Relaxed structures from a DFT study of Mo on W's site beside an adatom of H in free-standing monolayer 2H-WSe2

They can include metastable forms and reference structures, such as a clean host or a free molecule. Learned potentials proposed many of the starting structures, and made any amorphous part.

A slab (HMoSe72W35, charge -2, net moment 1 μB), relaxed in r2SCAN+rVV10:
109
Lattice="19.7951 0 0 -9.8975 17.143 0 0 0 19" pbc="T T F"
Se -0.002 1.928 7.204
Se 3.299 1.904 7.233
Se 6.603 1.903 7.242
Se 1.649 4.772 7.235
Se 4.95 4.766 7.242
Se -8.228 16.177 7.203
Se -4.94 16.184 7.235
Se 9.903 1.903 7.258
Se 13.205 1.899 7.265
Se 16.499 1.873 7.291
Se 14.85 4.75 7.265
Se -1.658 4.757 7.256
Se 8.251 4.763 7.251
Se 11.553 4.76 7.263
Se -3.302 7.617 7.261
Se -0.004 7.622 7.252
Se 3.299 7.623 7.252
Se 6.6 7.624 7.258
Se 9.899 7.624 7.263
Se 13.196 7.618 7.265
Se -4.952 10.474 7.261
Se -1.652 10.474 7.256
Se 1.652 10.48 7.26
Se 4.949 10.482 7.257
Se 8.248 10.485 7.265
Se 11.539 10.485 7.266
Se -6.606 13.327 7.256
Se -3.298 13.328 7.252
Se 0.005 13.333 7.26
Se 3.307 13.337 7.27
Se 6.608 13.35 7.293
Se 9.873 13.35 7.29
Se -1.646 16.187 7.252
Se 1.655 16.187 7.257
Se 4.968 16.189 7.293
Se 8.228 16.179 7.267
Mo 0.02 0.01 8.815
W 6.593 -0.001 8.906
W -1.627 2.847 8.911
W 1.638 2.862 8.885
W 4.95 2.857 8.898
W 8.245 2.858 8.912
W 11.551 2.854 8.922
W 14.843 2.852 8.935
W 0.003 5.712 8.908
W 3.296 5.709 8.906
W 6.598 5.71 8.912
W 9.895 5.712 8.92
W 13.203 5.71 8.925
W 16.493 5.712 8.923
W -4.948 8.572 8.925
W -1.651 8.573 8.919
W 1.647 8.569 8.915
W 4.945 8.576 8.917
W 8.247 8.576 8.923
W 11.548 8.579 8.925
W -3.298 11.426 8.919
W -0.005 11.425 8.92
W 3.302 11.427 8.926
W 6.592 11.421 8.926
W 9.892 11.428 8.935
W 13.195 11.426 8.923
W -8.244 14.31 8.911
W -4.949 14.288 8.908
W -1.652 14.284 8.915
W 1.65 14.288 8.926
W -6.6 17.13 8.885
W 0.003 17.137 8.917
W 3.29 17.139 8.926
W 4.943 14.283 8.952
W 8.225 14.331 8.985
W 6.626 17.099 8.985
Se 0.007 1.865 10.548
Se 3.289 1.898 10.542
Se -8.277 16.216 10.549
Se 6.591 1.904 10.567
Se 9.892 1.903 10.576
Se 13.192 1.899 10.593
Se 16.512 1.912 10.594
Se 1.648 4.749 10.566
Se -1.64 4.753 10.572
Se 4.944 4.755 10.567
Se 8.242 4.758 10.577
Se 11.547 4.76 10.582
Se 14.85 4.76 10.591
Se -3.296 7.618 10.585
Se 0 7.612 10.576
Se 3.296 7.61 10.573
Se 6.595 7.614 10.576
Se 9.896 7.619 10.582
Se 13.196 7.618 10.585
Se -4.948 10.479 10.585
Se -1.652 10.474 10.583
Se 1.647 10.471 10.58
Se 4.944 10.469 10.591
Se 8.242 10.474 10.593
Se 11.548 10.48 10.591
Se -6.601 13.345 10.573
Se -3.304 13.336 10.575
Se -0.006 13.333 10.58
Se 3.286 13.325 10.598
Se 6.584 13.319 10.615
Se 9.913 13.343 10.593
Se -4.961 16.195 10.565
Se -1.658 16.191 10.573
Se 1.641 16.189 10.591
Se 4.929 16.185 10.615
Se 8.143 16.129 10.797
H 7.024 15.482 11.797

A slab (HMoSe72W35, charge -2, net moment 1 μB), relaxed in r2SCAN+rVV10:
109
Lattice="19.7951 0 0 -9.8975 17.143 0 0 0 19" pbc="T T F"
Se 3.29 1.899 7.246
Se 6.593 1.905 7.239
Se 9.892 1.904 7.22
Se 13.193 1.906 7.21
Se 16.498 1.918 7.185
Se -1.643 4.756 7.233
Se 1.643 4.757 7.239
Se 4.942 4.762 7.241
Se 8.242 4.764 7.228
Se 11.545 4.767 7.222
Se 14.846 4.768 7.212
Se -3.294 7.622 7.231
Se 0.002 7.618 7.236
Se 3.298 7.619 7.244
Se 6.596 7.624 7.241
Se 9.896 7.625 7.239
Se 13.196 7.623 7.23
Se -4.952 10.48 7.239
Se -1.65 10.476 7.231
Se 1.652 10.475 7.239
Se 4.954 10.486 7.242
Se 8.247 10.488 7.247
Se 11.545 10.486 7.236
Se -3.303 13.332 7.239
Se 0 13.329 7.232
Se 3.307 13.33 7.231
Se -4.954 16.184 7.234
Se -1.655 16.189 7.233
Se 1.641 16.186 7.213
Se 4.928 16.181 7.181
Se 8.264 16.177 7.222
Se 0.006 1.87 7.275
Se -6.608 13.338 7.253
Se 6.626 13.35 7.27
Se 9.884 13.358 7.278
Se -8.269 16.191 7.282
W 6.589 17.134 8.793
W 9.904 0.002 8.886
W 18.126 2.845 8.887
W 1.662 2.868 8.915
W 4.941 2.856 8.902
W 8.254 2.862 8.892
W 11.542 2.858 8.878
W 14.853 2.859 8.864
W 0.001 5.716 8.901
W 3.288 5.71 8.904
W 6.599 5.713 8.899
W 9.893 5.707 8.891
W 13.201 5.711 8.885
W 16.489 5.709 8.886
W -1.644 8.577 8.897
W 1.645 8.573 8.903
W 4.948 8.581 8.904
W 8.246 8.576 8.902
W 11.555 8.58 8.897
W 14.846 8.568 8.894
W -3.294 11.425 8.899
W -0.005 11.423 8.897
W 3.301 11.43 8.901
W 6.596 11.425 8.914
W 9.905 11.426 8.908
W 13.192 11.424 8.907
W -8.244 14.283 8.936
W -4.945 14.29 8.907
W -1.648 14.283 8.895
W 1.654 14.29 8.887
W 4.944 14.312 8.888
W -6.581 17.139 8.908
W -3.308 17.134 8.898
W 3.297 17.135 8.866
W 8.266 14.354 8.971
Mo 9.842 17.077 8.973
Se 9.904 1.904 10.55
Se 13.203 1.901 10.526
Se 16.491 1.854 10.522
Se -1.661 4.749 10.549
Se 14.848 4.746 10.546
Se 11.552 4.757 10.547
Se 1.662 16.195 10.547
Se 4.982 16.217 10.529
Se -0.012 1.91 10.567
Se 3.301 1.9 10.573
Se 6.604 1.905 10.555
Se 1.642 4.768 10.575
Se 4.947 4.762 10.563
Se 8.25 4.76 10.56
Se -3.297 7.613 10.553
Se -0.004 7.619 10.566
Se 3.297 7.62 10.564
Se 6.598 7.619 10.563
Se 9.901 7.615 10.554
Se 13.2 7.61 10.554
Se -4.945 10.47 10.561
Se -1.649 10.475 10.565
Se 1.648 10.48 10.564
Se 4.944 10.48 10.572
Se 8.251 10.477 10.572
Se 11.55 10.471 10.574
Se -6.584 13.324 10.581
Se -3.291 13.331 10.562
Se 0.007 13.336 10.554
Se 3.304 13.348 10.552
Se 6.582 13.343 10.573
Se 9.909 13.322 10.598
Se -8.225 16.186 10.595
Se -4.939 16.186 10.577
Se -1.642 16.192 10.552
Se 8.351 16.125 10.801
H 9.473 15.494 11.819

A slab (HMoSe72W35, charge -2, net moment 1 μB), relaxed in r2SCAN+rVV10:
109
Lattice="19.7951 0 0 -9.8975 17.143 0 0 0 19" pbc="T T F"
Se -0.001 1.93 7.196
Se 3.3 1.905 7.226
Se 6.604 1.904 7.235
Se -1.657 4.759 7.249
Se 1.65 4.773 7.227
Se 4.952 4.767 7.235
Se 8.253 4.764 7.244
Se -0.003 7.623 7.246
Se 3.3 7.624 7.246
Se -1.65 10.476 7.248
Se -3.297 13.328 7.246
Se -8.227 16.176 7.197
Se -4.939 16.184 7.227
Se -1.645 16.189 7.245
Se 9.905 1.904 7.252
Se 13.207 1.9 7.26
Se 16.499 1.872 7.286
Se 14.852 4.75 7.259
Se 11.554 4.761 7.257
Se -3.301 7.617 7.255
Se 6.602 7.624 7.252
Se 9.901 7.625 7.257
Se 13.197 7.619 7.26
Se -4.951 10.475 7.255
Se 1.653 10.481 7.254
Se 4.951 10.484 7.251
Se 8.249 10.487 7.26
Se 11.54 10.486 7.259
Se -6.605 13.329 7.25
Se 0.006 13.334 7.254
Se 3.309 13.339 7.266
Se 6.609 13.351 7.29
Se 9.872 13.351 7.286
Se 1.658 16.187 7.251
Se 4.97 16.19 7.29
Se 8.229 16.179 7.258
Mo 0.018 0.011 8.807
W 6.594 -0.001 8.898
W -1.625 2.849 8.905
W 1.639 2.863 8.878
W 4.952 2.859 8.89
W 8.245 2.859 8.904
W 11.553 2.855 8.916
W 14.845 2.854 8.93
W -3.3 5.713 8.917
W 0.004 5.712 8.901
W 3.298 5.71 8.898
W 6.6 5.71 8.904
W 9.896 5.713 8.913
W 13.206 5.71 8.919
W -4.946 8.573 8.918
W -1.65 8.575 8.912
W 1.649 8.571 8.908
W 4.947 8.578 8.911
W 8.249 8.577 8.916
W 11.548 8.58 8.919
W -3.296 11.426 8.912
W -0.004 11.426 8.913
W 3.304 11.427 8.92
W 6.592 11.421 8.922
W 9.895 11.427 8.93
W 13.195 11.427 8.917
W -8.244 14.31 8.906
W -4.947 14.29 8.901
W -1.651 14.285 8.908
W 1.651 14.29 8.92
W 4.945 14.283 8.948
W -6.598 17.13 8.878
W 0.005 17.136 8.911
W 3.29 17.141 8.922
W 8.226 14.335 8.981
W 6.631 17.097 8.981
Se 0.009 1.865 10.541
Se 3.29 1.899 10.534
Se -8.278 16.217 10.54
Se 6.591 1.904 10.56
Se 9.893 1.904 10.568
Se 13.194 1.901 10.588
Se 16.514 1.912 10.588
Se 1.65 4.75 10.559
Se -1.639 4.754 10.566
Se 4.946 4.756 10.56
Se 8.244 4.759 10.57
Se 11.548 4.761 10.576
Se 14.852 4.761 10.586
Se -3.294 7.619 10.579
Se 0.002 7.613 10.568
Se 3.297 7.611 10.566
Se 6.596 7.614 10.569
Se 9.898 7.619 10.576
Se 13.197 7.619 10.579
Se -4.946 10.48 10.579
Se -1.651 10.475 10.577
Se 1.647 10.471 10.574
Se 4.944 10.469 10.586
Se 8.243 10.475 10.588
Se 11.55 10.48 10.586
Se -6.599 13.346 10.566
Se -3.303 13.336 10.569
Se -0.005 13.333 10.574
Se 3.286 13.326 10.593
Se 6.586 13.318 10.609
Se 9.914 13.344 10.588
Se -4.959 16.196 10.559
Se -1.658 16.192 10.566
Se 1.642 16.189 10.586
Se 4.929 16.187 10.609
Se 8.147 16.132 10.798
H 7.033 15.491 11.804

A slab (HMoSe72W35, net moment 1 μB), relaxed in r2SCAN+rVV10:
109
Lattice="19.7951 0 0 -9.8975 17.143 0 0 0 19" pbc="T T F"
Se -0.006 1.886 7.848
Se 3.3 1.888 7.838
Se 6.598 1.9 7.834
Se 9.885 1.906 7.835
Se 13.165 1.913 7.835
Se 16.415 1.951 7.798
Se 1.643 4.748 7.836
Se -1.659 4.759 7.824
Se 4.942 4.756 7.837
Se 8.238 4.765 7.835
Se 11.531 4.771 7.834
Se 14.823 4.785 7.834
Se -3.299 7.615 7.836
Se 0.001 7.609 7.838
Se 3.298 7.614 7.835
Se 6.594 7.621 7.835
Se 9.89 7.626 7.835
Se 13.189 7.629 7.835
Se -4.936 10.468 7.834
Se -1.639 10.468 7.835
Se 1.656 10.472 7.836
Se 4.952 10.479 7.835
Se 8.25 10.485 7.838
Se 11.55 10.479 7.834
Se -6.572 13.314 7.837
Se -3.28 13.322 7.834
Se 0.012 13.328 7.836
Se 3.308 13.337 7.839
Se 6.607 13.346 7.837
Se 9.912 13.341 7.839
Se -8.167 16.144 7.779
Se -4.918 16.177 7.837
Se -1.636 16.184 7.834
Se 1.653 16.192 7.836
Se 4.946 16.2 7.825
Se 8.261 16.205 7.848
W 9.901 0.001 9.501
W 13.196 0.006 9.501
W 16.447 0.054 9.501
H 18.02 1.024 9.501
W 1.653 2.846 9.5
W 4.947 2.846 9.5
W 8.239 2.859 9.501
W 11.525 2.866 9.501
W 14.801 2.883 9.501
W 18.074 2.871 9.5
W -0.01 5.699 9.5
W 3.292 5.709 9.5
W 6.591 5.716 9.5
W 9.886 5.721 9.501
W 13.178 5.728 9.501
W 16.49 5.712 9.501
W -4.948 8.568 9.501
W -1.647 8.564 9.501
W 1.652 8.566 9.501
W 4.947 8.572 9.5
W 8.243 8.577 9.5
W 11.541 8.578 9.501
W -6.585 11.414 9.501
W -3.287 11.42 9.501
W 0.009 11.423 9.501
W 3.305 11.428 9.501
W 6.599 11.437 9.501
W 9.906 11.435 9.5
W -8.212 14.286 9.5
W -4.924 14.271 9.501
W -1.636 14.279 9.501
W 1.657 14.287 9.501
W 4.957 14.302 9.501
W 8.259 14.288 9.5
Mo -9.725 17.043 9.5
W -6.581 17.111 9.5
W -3.279 17.138 9.501
Se -0.006 1.886 11.152
Se 3.3 1.888 11.161
Se 6.597 1.9 11.167
Se 9.885 1.907 11.167
Se 13.165 1.913 11.167
Se 16.416 1.951 11.203
Se 1.643 4.747 11.164
Se -1.659 4.759 11.176
Se 4.942 4.755 11.163
Se 8.238 4.765 11.166
Se 11.531 4.771 11.168
Se 14.823 4.785 11.167
Se -3.299 7.615 11.166
Se 0.001 7.609 11.163
Se 3.299 7.614 11.166
Se 6.594 7.621 11.166
Se 9.89 7.626 11.166
Se 13.189 7.629 11.167
Se -4.937 10.468 11.168
Se -1.639 10.468 11.167
Se 1.657 10.472 11.166
Se 4.953 10.479 11.166
Se 8.25 10.485 11.163
Se 11.55 10.479 11.167
Se -6.573 13.314 11.164
Se -3.281 13.322 11.168
Se 0.012 13.328 11.167
Se 3.308 13.337 11.164
Se 6.608 13.346 11.164
Se 9.912 13.341 11.162
Se -8.167 16.144 11.221
Se -4.919 16.178 11.164
Se -1.637 16.184 11.168
Se 1.653 16.192 11.166
Se 4.947 16.2 11.177
Se 8.261 16.205 11.152

A slab (HMoSe72W35, net moment 1 μB), relaxed in HSE06:
109
Lattice="19.7233 0 0 -9.8616 17.0809 0 0 0 19" pbc="T T F"
Se 3.286 1.881 7.842
Se 6.572 1.894 7.835
Se 9.848 1.9 7.836
Se 13.115 1.907 7.836
Se 16.353 1.946 7.802
Se -1.655 4.743 7.826
Se 1.635 4.729 7.839
Se 4.923 4.738 7.84
Se 8.207 4.748 7.837
Se 11.488 4.755 7.835
Se 14.768 4.769 7.836
Se -3.288 7.588 7.837
Se 0 7.58 7.84
Se 3.286 7.586 7.837
Se 6.569 7.594 7.837
Se 9.853 7.599 7.837
Se 13.14 7.602 7.836
Se -4.919 10.43 7.835
Se -1.633 10.43 7.836
Se 1.65 10.434 7.837
Se 4.935 10.442 7.837
Se 8.219 10.448 7.84
Se 11.508 10.442 7.836
Se -6.547 13.264 7.838
Se -3.268 13.274 7.834
Se 0.012 13.28 7.836
Se 3.297 13.29 7.84
Se 6.584 13.3 7.839
Se 9.876 13.294 7.842
Se -8.132 16.082 7.783
Se -4.899 16.118 7.838
Se -1.63 16.125 7.835
Se 1.645 16.134 7.836
Se 4.926 16.142 7.826
Se -0.01 1.872 7.859
Se 8.235 16.154 7.859
W 9.864 0.001 9.498
W 13.146 0.006 9.499
W 16.381 0.056 9.5
H 17.951 1.023 9.502
W 1.646 2.836 9.5
W 4.929 2.836 9.499
W 8.208 2.849 9.498
W 11.482 2.857 9.498
W 14.743 2.875 9.499
W 18.004 2.866 9.5
W -0.012 5.677 9.499
W 3.278 5.688 9.499
W 6.566 5.696 9.499
W 9.849 5.701 9.498
W 13.129 5.709 9.499
W 16.429 5.693 9.499
W -4.931 8.537 9.499
W -1.642 8.534 9.499
W 1.646 8.535 9.499
W 4.928 8.542 9.499
W 8.212 8.547 9.499
W 11.498 8.548 9.499
W -6.561 11.372 9.499
W -3.274 11.378 9.498
W 0.009 11.382 9.498
W 3.293 11.388 9.498
W 6.574 11.398 9.499
W 9.87 11.394 9.499
W -8.179 14.231 9.5
W -4.904 14.219 9.499
W -1.63 14.227 9.498
W 1.65 14.236 9.498
W 8.228 14.238 9.5
W 4.939 14.252 9.499
Mo -9.679 16.975 9.5
W -6.553 17.048 9.5
W -3.267 17.077 9.499
Se -0.01 1.872 11.141
Se 8.235 16.153 11.141
Se 3.287 1.881 11.157
Se 6.573 1.894 11.162
Se 9.848 1.9 11.161
Se 13.114 1.907 11.162
Se 16.352 1.946 11.197
Se -1.655 4.744 11.173
Se 1.635 4.729 11.16
Se 4.923 4.739 11.158
Se 8.207 4.748 11.16
Se 11.488 4.755 11.161
Se 14.768 4.77 11.162
Se -3.288 7.589 11.161
Se 0 7.581 11.157
Se 3.286 7.587 11.16
Se 6.569 7.594 11.16
Se 9.853 7.599 11.16
Se 13.14 7.602 11.161
Se -4.918 10.43 11.162
Se -1.633 10.43 11.16
Se 1.65 10.434 11.16
Se 4.934 10.442 11.16
Se 8.219 10.448 11.158
Se 11.508 10.442 11.162
Se -6.546 13.264 11.16
Se -3.267 13.274 11.163
Se 0.012 13.28 11.16
Se 3.296 13.29 11.157
Se 6.583 13.3 11.16
Se 9.876 13.294 11.157
Se -8.131 16.082 11.217
Se -4.898 16.118 11.16
Se -1.63 16.125 11.162
Se 1.645 16.134 11.16
Se 4.925 16.142 11.173

A slab (HMoSe72W35, charge +1), relaxed in HSE06:
109
Lattice="19.7233 0 0 -9.8616 17.0809 0 0 0 19" pbc="T T F"
Se 0.001 1.898 7.185
Se 3.277 1.892 7.185
Se 6.565 1.894 7.17
Se 9.851 1.894 7.169
Se 13.138 1.894 7.18
Se 16.422 1.902 7.177
Se -1.652 4.737 7.182
Se 1.637 4.744 7.174
Se 4.923 4.738 7.17
Se 8.208 4.739 7.169
Se 11.494 4.739 7.169
Se 14.78 4.742 7.173
Se -3.297 7.585 7.17
Se -0.009 7.586 7.17
Se 3.278 7.585 7.17
Se 6.566 7.584 7.169
Se 9.852 7.584 7.169
Se 13.139 7.585 7.17
Se -4.941 10.433 7.17
Se -1.653 10.432 7.17
Se 1.634 10.432 7.169
Se 4.92 10.427 7.171
Se 8.209 10.43 7.18
Se 11.497 10.429 7.173
Se -6.585 13.281 7.182
Se -3.297 13.279 7.17
Se -0.01 13.279 7.169
Se 3.278 13.28 7.18
Se 6.557 13.265 7.173
Se 9.858 13.27 7.177
Se -8.217 16.132 7.185
Se -4.934 16.127 7.174
Se -1.653 16.127 7.17
Se 1.628 16.128 7.171
Se 4.905 16.126 7.173
Se 8.209 16.126 7.26
W 4.926 2.844 8.837
W 8.208 2.841 8.832
W 11.49 2.844 8.835
W 18.075 2.835 8.847
W 1.633 2.855 8.846
W 14.783 2.851 8.842
W -0.004 5.693 8.837
W 3.282 5.69 8.834
W 6.565 5.687 8.832
W 9.852 5.688 8.832
W 13.136 5.688 8.833
W 16.422 5.691 8.836
W -1.653 8.534 8.832
W 1.634 8.535 8.832
W 4.922 8.531 8.833
W 8.209 8.528 8.835
W 11.495 8.531 8.833
W 14.783 8.535 8.832
W -3.297 11.382 8.832
W -0.009 11.382 8.831
W 3.277 11.375 8.835
W 6.555 11.374 8.841
W 9.861 11.376 8.842
W 13.139 11.376 8.836
W -4.934 14.23 8.837
W -1.653 14.227 8.832
W 1.629 14.231 8.835
W 4.924 14.23 8.844
W 11.494 14.236 8.847
W -6.572 17.067 8.846
W -3.293 17.078 8.834
W -0.012 17.078 8.833
W 3.266 17.071 8.841
Mo 0.055 0.031 8.864
W 16.356 0.029 8.851
W 8.204 14.149 8.851
Se 8.207 16.125 10.356
Se 0.007 1.925 10.518
Se 3.287 1.898 10.501
Se 6.569 1.894 10.498
Se 9.848 1.894 10.497
Se 13.129 1.898 10.498
Se 16.414 1.921 10.517
Se -1.653 4.749 10.498
Se 4.925 4.742 10.498
Se 8.209 4.739 10.494
Se 11.492 4.741 10.497
Se 1.641 4.756 10.503
Se 14.776 4.751 10.501
Se -3.297 7.589 10.497
Se -0.01 7.591 10.497
Se 3.278 7.587 10.495
Se 6.565 7.582 10.497
Se 9.852 7.581 10.497
Se 13.139 7.586 10.495
Se -4.937 10.431 10.497
Se -1.653 10.433 10.493
Se 1.631 10.431 10.496
Se 4.913 10.42 10.5
Se 8.209 10.421 10.498
Se 11.503 10.421 10.501
Se -6.575 13.275 10.498
Se -3.292 13.277 10.497
Se -0.012 13.277 10.496
Se 3.269 13.274 10.495
Se 6.542 13.25 10.517
Se 9.871 13.254 10.517
Se -8.191 16.123 10.518
Se -4.922 16.124 10.503
Se -1.652 16.125 10.495
Se 1.619 16.125 10.5
Se 4.884 16.121 10.517
H 8.162 16.099 11.831

A slab (HMoSe72W35, net moment 1 μB), relaxed in HSE06:
109
Lattice="19.7233 0 0 -9.8616 17.0809 0 0 0 19" pbc="T T F"
Se 3.267 1.906 7.736
Se 6.567 1.895 7.704
Se 9.862 1.893 7.695
Se 13.157 1.895 7.704
Se 16.456 1.906 7.736
Se -1.638 4.721 7.733
Se 1.638 4.721 7.733
Se 4.927 4.732 7.703
Se 8.216 4.735 7.69
Se 11.507 4.735 7.689
Se 14.797 4.732 7.703
Se -3.283 7.579 7.69
Se 0 7.571 7.703
Se 3.283 7.579 7.689
Se 6.572 7.579 7.681
Se 9.862 7.58 7.677
Se 13.152 7.579 7.681
Se -4.925 10.428 7.675
Se -1.641 10.428 7.683
Se 1.641 10.428 7.683
Se 4.925 10.428 7.675
Se 8.216 10.428 7.669
Se 11.508 10.428 7.669
Se -6.561 13.273 7.671
Se -3.283 13.282 7.682
Se 0 13.281 7.684
Se 3.283 13.282 7.682
Se 6.561 13.273 7.671
Se 9.862 13.282 7.671
Se -8.185 16.118 7.673
Se -4.928 16.137 7.7
Se -1.643 16.13 7.691
Se 1.643 16.13 7.691
Se 4.929 16.137 7.7
Se 8.185 16.118 7.672
Se 0 1.889 7.791
W 9.862 5.688 9.346
W 4.932 8.536 9.342
W 8.219 8.534 9.335
W 11.505 8.534 9.335
W 14.792 8.536 9.342
W -3.286 11.381 9.34
W 0 11.381 9.344
W 3.286 11.381 9.34
W 6.572 11.376 9.332
W 9.862 11.378 9.327
W 13.152 11.376 9.332
W -8.203 14.219 9.33
W -4.927 14.223 9.344
W -1.642 14.228 9.347
W 1.642 14.228 9.347
W 4.928 14.223 9.344
W 8.203 14.219 9.33
Mo 9.862 16.995 9.302
W 3.296 -0.001 9.375
W 16.427 -0.001 9.375
W 4.931 2.843 9.378
W 8.219 2.843 9.357
W 11.505 2.843 9.357
W 14.792 2.843 9.378
W 1.653 2.855 9.434
W 18.07 2.855 9.434
W 0 5.692 9.387
W 3.295 5.697 9.366
W 6.577 5.689 9.352
W 13.147 5.689 9.352
W 16.428 5.697 9.366
W -1.644 8.537 9.352
W 1.645 8.537 9.352
W -3.28 17.074 9.36
W 0 17.074 9.355
W 3.28 17.074 9.36
Se 6.586 1.89 11.025
Se 9.862 1.892 11.017
Se 13.138 1.89 11.025
Se 8.222 4.744 11.013
Se 11.501 4.744 11.013
Se 4.943 4.75 11.028
Se 14.78 4.75 11.028
Se -3.295 7.604 11.015
Se 0 7.607 11.025
Se 3.296 7.604 11.015
Se 6.579 7.594 11.004
Se 9.862 7.591 11
Se 13.144 7.594 11.004
Se -4.933 10.435 11
Se -1.645 10.439 11.007
Se 1.645 10.439 11.007
Se 4.933 10.435 11
Se 8.22 10.434 10.993
Se 11.503 10.434 10.993
Se -6.572 13.267 10.999
Se -3.286 13.275 11.005
Se 0 13.277 11.008
Se 3.286 13.275 11.005
Se 6.572 13.267 10.999
Se 9.862 13.274 10.983
Se -8.199 16.095 11.005
Se -4.917 16.113 11.019
Se -1.638 16.12 11.017
Se 1.639 16.12 11.017
Se 4.917 16.112 11.019
Se 8.199 16.095 11.005
Se 3.312 1.882 11.057
Se 16.412 1.882 11.057
Se -1.671 4.793 11.056
Se 1.672 4.794 11.056
H 0.003 0.726 11.292
Se 0 2.233 11.331

A slab (HMoSe72W35, charge +1), relaxed in rev-vdW-DF2:
109
Lattice="19.8263 0 0 -9.9132 17.1701 0 0 0 19" pbc="T T F"
Se 6.606 1.911 7.744
Se 9.913 1.911 7.735
Se 13.22 1.911 7.743
Se 4.957 4.766 7.744
Se 8.261 4.77 7.734
Se 11.565 4.771 7.733
Se 14.869 4.767 7.743
Se -3.306 7.631 7.736
Se 0 7.628 7.741
Se 3.306 7.63 7.735
Se 6.611 7.63 7.733
Se 9.913 7.632 7.732
Se 13.215 7.631 7.733
Se -4.958 10.493 7.735
Se -1.653 10.493 7.733
Se 1.653 10.493 7.733
Se 4.958 10.493 7.734
Se 8.265 10.495 7.74
Se 11.562 10.495 7.74
Se -3.306 13.356 7.739
Se 0 13.356 7.733
Se 3.306 13.357 7.738
Se -1.653 16.219 7.736
Se 1.652 16.22 7.736
Se 0.001 1.906 7.811
Se 3.299 1.905 7.768
Se 16.528 1.905 7.768
Se -1.654 4.767 7.756
Se 1.653 4.767 7.756
Se -6.609 13.356 7.752
Se 6.61 13.357 7.751
Se 9.914 13.364 7.763
Se -8.269 16.223 7.808
Se -4.957 16.219 7.754
Se 4.957 16.219 7.753
Se 8.267 16.224 7.807
W 6.617 0.004 9.426
W 9.913 0.003 9.417
W 13.21 0.004 9.425
W 4.96 2.864 9.435
W 8.263 2.866 9.419
W 11.563 2.866 9.418
W 14.867 2.865 9.435
W 0 5.729 9.433
W 3.312 5.73 9.426
W 6.612 5.725 9.418
W 9.913 5.725 9.415
W 13.214 5.725 9.418
W 16.514 5.73 9.426
W -1.654 8.587 9.417
W 1.654 8.587 9.417
W 4.959 8.585 9.416
W 8.262 8.584 9.416
W 11.564 8.584 9.417
W 14.867 8.585 9.416
W -3.304 11.445 9.417
W 0 11.447 9.414
W 3.305 11.446 9.416
W 6.608 11.44 9.422
W 9.913 11.445 9.43
W 13.219 11.44 9.423
W -4.951 14.306 9.431
W -1.65 14.31 9.417
W 1.651 14.31 9.417
W 4.951 14.307 9.429
Mo -0.001 0.009 9.517
W 3.323 0.002 9.455
W 16.503 0.001 9.454
W 1.667 2.878 9.46
W 18.161 2.878 9.459
W -8.252 14.292 9.452
W 8.253 14.293 9.452
Se 3.327 1.916 11.136
Se 6.622 1.912 11.109
Se 9.913 1.91 11.101
Se 13.205 1.912 11.108
Se 16.501 1.917 11.135
Se -1.667 4.808 11.123
Se 1.666 4.808 11.124
Se 4.967 4.779 11.109
Se 8.265 4.773 11.1
Se 11.561 4.773 11.1
Se 14.859 4.78 11.108
Se -3.309 7.642 11.102
Se 0 7.645 11.104
Se 3.309 7.642 11.102
Se 6.611 7.632 11.099
Se 9.913 7.63 11.099
Se 13.215 7.632 11.099
Se -4.952 10.487 11.101
Se -1.651 10.495 11.098
Se 1.651 10.495 11.097
Se 4.953 10.488 11.1
Se 8.259 10.483 11.105
Se 11.568 10.483 11.105
Se -6.586 13.33 11.119
Se -3.294 13.349 11.104
Se 3.294 13.349 11.103
Se 6.587 13.331 11.117
Se 9.914 13.335 11.129
Se 0.001 13.353 11.098
Se -8.172 16.161 11.149
Se -4.924 16.21 11.12
Se -1.644 16.216 11.103
Se 1.644 16.215 11.102
Se 4.923 16.209 11.12
Se 8.171 16.16 11.149
Se 0.001 2.061 11.179
H 0.001 0.205 11.268
